Tetragonal BeCuAgGeTe4 from first principles

BeCuAgGeTe4 was modelled from BeCu2SiTe4 (I-42m; itself a constructed crystal) by replacing Si by Ge, then replacing 50% of the Cu by Ag in an ordered pattern.

We optimised the atoms and lattice with plane-wave r2SCAN in our DFT code, keeping the symmetry. For comparison we relaxed it with PBEsol (our DFT code), the machine-learned potential MACE-MPA-0 and the hybrid HSE06 (our DFT code).

Computing times, on virtual CPUs of a shared AMD EPYC server
Method | k-points | One run
r2SCAN (our DFT code) | 9×9×9 | 3 min on 2 CPUs
PBEsol (our DFT code) | 9×9×9 | 3.8 min on 1 CPU
r2SCAN+SOC (our DFT code) | 9×9×9 | 3.1 min on 12 CPUs
HSE06 (our DFT code) | 7×7×7 | 2.3 min on 12 CPUs
MACE-MPA-0 | n/a | under 1 s on 1 CPU
One run is the wall time to compute the 8-atom cell from scratch, at fixed geometry with those k-points, plus any analysis of its bands, orbitals and charges, which differs between methods.

The density of states is a broadened average over interpolated bands, and can be 20% or more from the value at the Fermi level itself.

data_BeCuAgGeTe4
_symmetry_space_group_name_H-M 'I-4'
_symmetry_Int_Tables_number 82
_cell_length_a 5.947
_cell_length_b 5.947
_cell_length_c 12.334
_cell_angle_alpha 90
_cell_angle_beta 90
_cell_angle_gamma 90
loop_
_atom_site_label
_atom_site_fract_x
_atom_site_fract_y
_atom_site_fract_z
Be1 0 0 0
Ge1 0 0 0.5
Ag1 0.5 0 0.25
Cu1 0 0.5 0.25
Te1 0.2498 0.2754 0.3791

Property | r2SCAN | PBEsol | MACE-MPA-0 | HSE06
Formation energy (eV/atom) | −0.153 | −0.077 | −0.154 | −0.214
Volume per atom (Å³) | 27.27 | 26.54 | 28.04 | 27.27
Bulk modulus (GPa) | n/a | 55 | 44 | 51
Density of states within 0.4 eV of E_F (states/eV per atom) | 0.23 | 0.30 | n/a | n/a
Shear modulus (GPa) | n/a | 20 | 16 | 24
Debye temperature from elasticity (K) | n/a | 207 | 184 | 222

It has no band gap in r2SCAN. VdW-DF2 in the program VASP disagrees on the density of states within 0.4 eV of E_F, giving 0.53 states/eV per atom.

At 0 K, r2SCAN finds no imaginary vibration at the zone centre. Its r2SCAN energy of mixing from BeCu2GeTe4 and BeAg2GeTe4 in the I-42m structure is +7 meV/atom.